Relaxed structures from a DFT study of the solute Mo on the (0001) surface of Ru (P63/mmc); unreconstructed, on the vicinal (01-19) surface with terraces 10.5 Å wide on average, between A and B steps in turn, one Mo per 8.1 Å of step

They can include metastable forms, forms that only their symmetry keeps from distorting, and reference structures, such as a clean host or a free molecule. Many lattices were held, and may come from another functional.

A slab (1 Mo and 138 Ru atoms), relaxed in PBEsol with the first 69 atoms held:
139
Lattice="8.0601 0 0 4.0301 21.3647 0 0 0 24.2" pbc="T T F"
Ru 2.687 12.112 5.488
Ru 5.373 12.112 5.488
Ru 8.06 12.112 5.488
Ru 1.343 1.81 5.565
Ru 4.03 1.81 5.565
Ru 6.717 1.81 5.565
Ru 4.03 14.392 5.949
Ru 6.717 14.392 5.949
Ru 9.403 14.392 5.949
Ru 2.687 4.09 6.026
Ru 5.373 4.09 6.026
Ru 8.06 4.09 6.026
Ru 5.373 16.673 6.41
Ru 8.06 16.673 6.41
Ru 10.747 16.673 6.41
Ru 1.343 6.371 6.487
Ru 4.03 6.371 6.487
Ru 6.717 6.371 6.487
Ru 2.687 8.651 6.949
Ru 5.373 8.651 6.949
Ru 8.06 8.651 6.949
Ru 4.03 18.954 6.872
Ru 6.717 18.954 6.872
Ru 9.403 18.954 6.872
Ru 5.373 21.234 7.333
Ru 8.06 21.234 7.333
Ru 10.747 21.234 7.333
Ru 4.03 10.932 7.41
Ru 6.717 10.932 7.41
Ru 9.403 10.932 7.41
Ru 2.687 2.15 7.794
Ru 5.373 2.15 7.794
Ru 8.06 2.15 7.794
Ru 2.687 13.213 7.871
Ru 5.373 13.213 7.871
Ru 8.06 13.213 7.871
Ru 1.343 4.431 8.255
Ru 4.03 4.431 8.255
Ru 6.717 4.431 8.255
Ru 4.03 15.493 8.332
Ru 6.717 15.493 8.332
Ru 9.403 15.493 8.332
Ru 2.687 6.711 8.717
Ru 5.373 6.711 8.717
Ru 8.06 6.711 8.717
Ru 5.373 17.774 8.793
Ru 8.06 17.774 8.793
Ru 10.747 17.774 8.793
Ru 4.03 8.992 9.178
Ru 6.717 8.992 9.178
Ru 9.403 8.992 9.178
Ru 4.03 20.054 9.255
Ru 6.717 20.054 9.255
Ru 9.403 20.054 9.255
Ru 2.687 11.272 9.639
Ru 5.373 11.272 9.639
Ru 8.06 11.272 9.639
Ru 1.343 0.97 9.716
Ru 4.03 0.97 9.716
Ru 6.717 0.97 9.716
Ru 4.03 13.553 10.1
Ru 6.717 13.553 10.1
Ru 9.403 13.553 10.1
Ru 2.687 3.251 10.177
Ru 5.373 3.251 10.177
Ru 8.06 3.251 10.177
Ru 5.373 15.834 10.562
Ru 8.06 15.834 10.562
Ru 10.747 15.834 10.562
Ru 1.343 5.533 10.638
Ru 4.03 5.53 10.64
Ru 6.716 5.53 10.64
Ru 4.031 18.113 11.013
Ru 6.716 18.113 11.013
Ru 9.403 18.12 11.01
Ru 2.686 7.819 11.094
Ru 5.373 7.821 11.093
Ru 8.061 7.819 11.094
Ru 5.373 20.421 11.474
Ru 8.064 20.408 11.48
Ru 10.743 20.408 11.48
Ru 4.029 10.114 11.558
Ru 6.718 10.114 11.558
Ru 9.403 10.116 11.559
Ru 2.684 1.324 11.958
Ru 5.373 1.316 11.95
Ru 8.063 1.324 11.958
Ru 2.688 12.382 12.036
Ru 5.373 12.379 12.037
Ru 8.059 12.382 12.036
Ru 1.343 3.593 12.432
Ru 4.027 3.579 12.424
Ru 6.72 3.579 12.424
Ru 4.032 14.653 12.513
Ru 6.715 14.653 12.513
Ru 9.403 14.651 12.513
Ru 2.685 5.868 12.882
Ru 5.373 5.862 12.877
Ru 8.062 5.868 12.882
Ru 5.373 16.915 12.944
Ru 8.062 16.927 12.954
Ru 10.745 16.927 12.954
Ru 4.03 8.142 13.321
Ru 6.716 8.142 13.321
Ru 9.403 8.141 13.324
Ru 4.034 19.216 13.392
Ru 6.713 19.216 13.392
Ru 9.403 19.204 13.411
Ru 2.687 10.468 13.822
Ru 5.373 10.465 13.823
Ru 8.06 10.468 13.822
Ru 3.975 0.133 13.908
Ru 6.771 0.133 13.908
Ru 1.343 0.156 13.865
Ru 4.026 12.732 14.204
Ru 6.721 12.732 14.204
Ru 9.403 12.737 14.205
Ru 2.668 2.438 14.283
Ru 8.079 2.438 14.283
Ru 5.373 2.47 14.353
Ru 1.343 4.699 14.73
Ru 4.032 4.686 14.73
Ru 6.715 4.686 14.73
Ru 5.373 15.018 14.655
Ru 8.061 14.99 14.653
Ru 10.746 14.99 14.653
Ru 4.042 17.286 15.099
Ru 6.704 17.286 15.099
Ru 9.403 17.295 15.111
Ru 2.685 7.021 15.166
Ru 5.373 7.013 15.16
Ru 8.061 7.021 15.166
Ru 5.373 19.441 15.511
Ru 8.085 19.506 15.528
Ru 10.722 19.506 15.528
Ru 4.032 9.171 15.584
Ru 6.715 9.171 15.584
Ru 9.403 9.173 15.587
Mo 5.373 0.389 15.847

A slab (1 Mo and 138 Ru atoms), relaxed in PBEsol with the first 69 atoms held:
139
Lattice="8.0601 0 0 4.0301 21.3647 0 0 0 24.2" pbc="T T F"
Ru 2.687 12.112 5.488
Ru 5.373 12.112 5.488
Ru 8.06 12.112 5.488
Ru 1.343 1.81 5.565
Ru 4.03 1.81 5.565
Ru 6.717 1.81 5.565
Ru 4.03 14.392 5.949
Ru 6.717 14.392 5.949
Ru 9.403 14.392 5.949
Ru 2.687 4.09 6.026
Ru 5.373 4.09 6.026
Ru 8.06 4.09 6.026
Ru 5.373 16.673 6.41
Ru 8.06 16.673 6.41
Ru 10.747 16.673 6.41
Ru 1.343 6.371 6.487
Ru 4.03 6.371 6.487
Ru 6.717 6.371 6.487
Ru 2.687 8.651 6.949
Ru 5.373 8.651 6.949
Ru 8.06 8.651 6.949
Ru 4.03 18.954 6.872
Ru 6.717 18.954 6.872
Ru 9.403 18.954 6.872
Ru 5.373 21.234 7.333
Ru 8.06 21.234 7.333
Ru 10.747 21.234 7.333
Ru 4.03 10.932 7.41
Ru 6.717 10.932 7.41
Ru 9.403 10.932 7.41
Ru 2.687 2.15 7.794
Ru 5.373 2.15 7.794
Ru 8.06 2.15 7.794
Ru 2.687 13.213 7.871
Ru 5.373 13.213 7.871
Ru 8.06 13.213 7.871
Ru 1.343 4.431 8.255
Ru 4.03 4.431 8.255
Ru 6.717 4.431 8.255
Ru 4.03 15.493 8.332
Ru 6.717 15.493 8.332
Ru 9.403 15.493 8.332
Ru 2.687 6.711 8.717
Ru 5.373 6.711 8.717
Ru 8.06 6.711 8.717
Ru 5.373 17.774 8.793
Ru 8.06 17.774 8.793
Ru 10.747 17.774 8.793
Ru 4.03 8.992 9.178
Ru 6.717 8.992 9.178
Ru 9.403 8.992 9.178
Ru 4.03 20.054 9.255
Ru 6.717 20.054 9.255
Ru 9.403 20.054 9.255
Ru 2.687 11.272 9.639
Ru 5.373 11.272 9.639
Ru 8.06 11.272 9.639
Ru 1.343 0.97 9.716
Ru 4.03 0.97 9.716
Ru 6.717 0.97 9.716
Ru 4.03 13.553 10.1
Ru 6.717 13.553 10.1
Ru 9.403 13.553 10.1
Ru 2.687 3.251 10.177
Ru 5.373 3.251 10.177
Ru 8.06 3.251 10.177
Ru 5.373 15.834 10.562
Ru 8.06 15.834 10.562
Ru 10.747 15.834 10.562
Ru 1.345 5.527 10.648
Ru 4.028 5.527 10.648
Ru 6.717 5.527 10.62
Ru 4.029 18.118 11.006
Ru 6.717 18.118 11.008
Ru 9.404 18.118 11.006
Ru 2.687 7.82 11.097
Ru 5.37 7.831 11.086
Ru 8.064 7.831 11.086
Ru 5.369 20.411 11.5
Ru 8.064 20.411 11.5
Ru 10.747 20.411 11.505
Ru 4.031 10.112 11.56
Ru 6.717 10.116 11.559
Ru 9.403 10.112 11.56
Ru 2.687 1.299 11.904
Ru 5.367 1.309 11.978
Ru 8.067 1.309 11.978
Ru 2.687 12.381 12.036
Ru 5.372 12.379 12.036
Ru 8.062 12.379 12.036
Ru 1.352 3.588 12.424
Ru 4.021 3.588 12.424
Ru 6.717 3.588 12.443
Ru 4.031 14.65 12.513
Ru 9.403 14.65 12.513
Ru 6.717 14.652 12.513
Ru 5.393 5.884 12.825
Ru 8.041 5.884 12.825
Ru 2.687 5.868 12.861
Ru 5.373 16.923 12.94
Ru 8.061 16.923 12.94
Ru 10.747 16.923 12.946
Ru 4.035 8.138 13.329
Ru 9.399 8.138 13.329
Ru 6.717 8.151 13.323
Ru 4.029 19.196 13.389
Ru 6.717 19.206 13.393
Ru 9.404 19.196 13.389
Ru 2.687 10.466 13.822
Ru 5.368 10.469 13.831
Ru 8.066 10.469 13.831
Ru 1.347 0.154 13.887
Ru 4.027 0.154 13.887
Ru 6.717 0.165 13.894
Ru 4.032 12.738 14.205
Ru 6.717 12.739 14.204
Ru 9.402 12.738 14.205
Ru 2.687 2.281 14.346
Ru 5.398 2.409 14.29
Ru 8.035 2.409 14.29
Ru 5.374 14.993 14.647
Ru 8.059 14.993 14.647
Ru 6.717 4.685 14.716
Ru 10.747 14.993 14.651
Ru 1.256 4.748 14.84
Ru 4.118 4.748 14.84
Ru 4.03 17.301 15.099
Ru 6.717 17.306 15.097
Ru 9.403 17.301 15.099
Ru 2.687 7.019 15.182
Ru 5.363 7.013 15.159
Ru 8.071 7.013 15.159
Ru 5.371 19.461 15.493
Ru 8.063 19.461 15.493
Ru 10.747 19.464 15.49
Ru 4.032 9.172 15.587
Ru 6.717 9.189 15.579
Ru 9.402 9.172 15.587
Mo 2.687 3.606 16.267

A slab (1 Mo and 138 Ru atoms), relaxed in PBEsol with the first 69 atoms held:
139
Lattice="8.0601 0 0 4.0301 21.3647 0 0 0 24.2" pbc="T T F"
Ru 2.687 12.112 5.488
Ru 5.373 12.112 5.488
Ru 8.06 12.112 5.488
Ru 1.343 1.81 5.565
Ru 4.03 1.81 5.565
Ru 6.717 1.81 5.565
Ru 4.03 14.392 5.949
Ru 6.717 14.392 5.949
Ru 9.403 14.392 5.949
Ru 2.687 4.09 6.026
Ru 5.373 4.09 6.026
Ru 8.06 4.09 6.026
Ru 5.373 16.673 6.41
Ru 8.06 16.673 6.41
Ru 10.747 16.673 6.41
Ru 1.343 6.371 6.487
Ru 4.03 6.371 6.487
Ru 6.717 6.371 6.487
Ru 2.687 8.651 6.949
Ru 5.373 8.651 6.949
Ru 8.06 8.651 6.949
Ru 4.03 18.954 6.872
Ru 6.717 18.954 6.872
Ru 9.403 18.954 6.872
Ru 5.373 21.234 7.333
Ru 8.06 21.234 7.333
Ru 10.747 21.234 7.333
Ru 4.03 10.932 7.41
Ru 6.717 10.932 7.41
Ru 9.403 10.932 7.41
Ru 2.687 2.15 7.794
Ru 5.373 2.15 7.794
Ru 8.06 2.15 7.794
Ru 2.687 13.213 7.871
Ru 5.373 13.213 7.871
Ru 8.06 13.213 7.871
Ru 1.343 4.431 8.255
Ru 4.03 4.431 8.255
Ru 6.717 4.431 8.255
Ru 4.03 15.493 8.332
Ru 6.717 15.493 8.332
Ru 9.403 15.493 8.332
Ru 2.687 6.711 8.717
Ru 5.373 6.711 8.717
Ru 8.06 6.711 8.717
Ru 5.373 17.774 8.793
Ru 8.06 17.774 8.793
Ru 10.747 17.774 8.793
Ru 4.03 8.992 9.178
Ru 6.717 8.992 9.178
Ru 9.403 8.992 9.178
Ru 4.03 20.054 9.255
Ru 6.717 20.054 9.255
Ru 9.403 20.054 9.255
Ru 2.687 11.272 9.639
Ru 5.373 11.272 9.639
Ru 8.06 11.272 9.639
Ru 1.343 0.97 9.716
Ru 4.03 0.97 9.716
Ru 6.717 0.97 9.716
Ru 4.03 13.553 10.1
Ru 6.717 13.553 10.1
Ru 9.403 13.553 10.1
Ru 2.687 3.251 10.177
Ru 5.373 3.251 10.177
Ru 8.06 3.251 10.177
Ru 5.373 15.834 10.562
Ru 8.06 15.834 10.562
Ru 10.747 15.834 10.562
Ru 1.343 5.529 10.636
Ru 4.029 5.529 10.636
Ru 6.717 5.529 10.636
Ru 4.032 18.12 11.01
Ru 6.715 18.12 11.01
Ru 9.403 18.126 11.003
Ru 2.686 7.819 11.094
Ru 5.373 7.82 11.09
Ru 8.061 7.819 11.094
Ru 5.373 20.415 11.494
Ru 8.057 20.417 11.494
Ru 10.75 20.417 11.494
Ru 4.03 10.106 11.557
Ru 6.717 10.106 11.557
Ru 9.403 10.115 11.553
Ru 2.686 1.313 11.965
Ru 5.373 1.311 11.965
Ru 8.061 1.313 11.965
Ru 2.697 12.386 12.027
Ru 8.049 12.386 12.027
Ru 5.373 12.372 12.052
Ru 1.343 3.586 12.424
Ru 4.029 3.587 12.425
Ru 6.718 3.587 12.425
Ru 4.023 14.646 12.502
Ru 6.724 14.646 12.502
Ru 9.403 14.655 12.495
Ru 2.686 5.86 12.877
Ru 5.373 5.861 12.876
Ru 8.06 5.86 12.877
Ru 5.373 16.929 12.932
Ru 8.067 16.944 12.926
Ru 10.74 16.944 12.926
Ru 4.037 8.127 13.317
Ru 6.71 8.127 13.317
Ru 9.403 8.14 13.322
Ru 4.032 19.216 13.396
Ru 6.715 19.216 13.396
Ru 9.403 19.228 13.402
Ru 2.692 10.455 13.814
Ru 5.373 10.458 13.817
Ru 8.054 10.455 13.814
Ru 1.343 0.171 13.89
Ru 4.03 0.159 13.879
Ru 6.716 0.159 13.879
Ru 4.053 12.727 14.221
Ru 6.694 12.727 14.221
Ru 2.684 2.43 14.272
Ru 5.373 2.429 14.269
Ru 8.063 2.43 14.272
Ru 9.403 12.595 14.258
Ru 1.343 4.69 14.727
Ru 4.03 4.688 14.726
Ru 6.717 4.688 14.726
Ru 5.373 14.998 14.654
Ru 7.982 15.058 14.729
Ru 10.825 15.058 14.729
Ru 4.035 17.313 15.096
Ru 6.711 17.313 15.096
Ru 9.403 17.337 15.108
Ru 2.684 7.014 15.162
Ru 5.373 7.005 15.164
Ru 8.063 7.014 15.162
Ru 5.373 19.5 15.497
Ru 8.046 19.473 15.502
Ru 10.761 19.473 15.502
Ru 4.031 9.164 15.58
Ru 6.716 9.164 15.58
Ru 9.403 9.173 15.587
Mo 9.403 13.905 16.18
